Relaxed crystal structures

AgZnInSe3 (Cm), relaxed in r2SCAN:
{"group": "Cm", "cell": {"a": 13.929, "b": 4.156, "c": 6.017, "beta": 115.59}, "sites": [["Ag", "2a", 0, 0, 0], ["Zn", "2a", 0.3406, 0, 0.3453], ["In", "2a", 0.6699, 0, 0.6622], ["Se", "2a", 0.1795, 0, 0.9405], ["Se", "2a", 0.4964, 0, 0.2666], ["Se", "2a", 0.8343, 0, 0.5629]]}

AgZnInSe3 (C2221), relaxed in r2SCAN:
{"group": "C222_1", "cell": {"a": 17.766, "b": 5.972, "c": 5.914}, "sites": [["Ag", "4a", 0.0908, 0, 0], ["In", "4a", 0.4143, 0, 0], ["Zn", "4a", 0.7487, 0, 0], ["Se", "4b", 0, 0.7516, 0.25], ["Se", "8c", 0.8244, 0.2529, 0.2431]]}

AgZnGaSe3 (Cm), relaxed in r2SCAN:
{"group": "Cm", "cell": {"a": 13.586, "b": 4.007, "c": 5.928, "beta": 116}, "sites": [["Ag", "2a", 0, 0, 0], ["Zn", "2a", 0.332, 0, 0.3448], ["Ga", "2a", 0.6636, 0, 0.6583], ["Se", "2a", 0.1754, 0, 0.9158], ["Se", "2a", 0.4975, 0, 0.2878], ["Se", "2a", 0.821, 0, 0.5701]]}

AgZnGaSe3 (C2221), relaxed in r2SCAN:
{"group": "C222_1", "cell": {"a": 16.751, "b": 5.965, "c": 5.793}, "sites": [["Ag", "4a", 0.088, 0, 0], ["Ga", "4a", 0.4168, 0, 0], ["Zn", "4a", 0.747, 0, 0], ["Se", "4b", 0, 0.726, 0.25], ["Se", "8c", 0.8296, 0.2633, 0.2275]]}
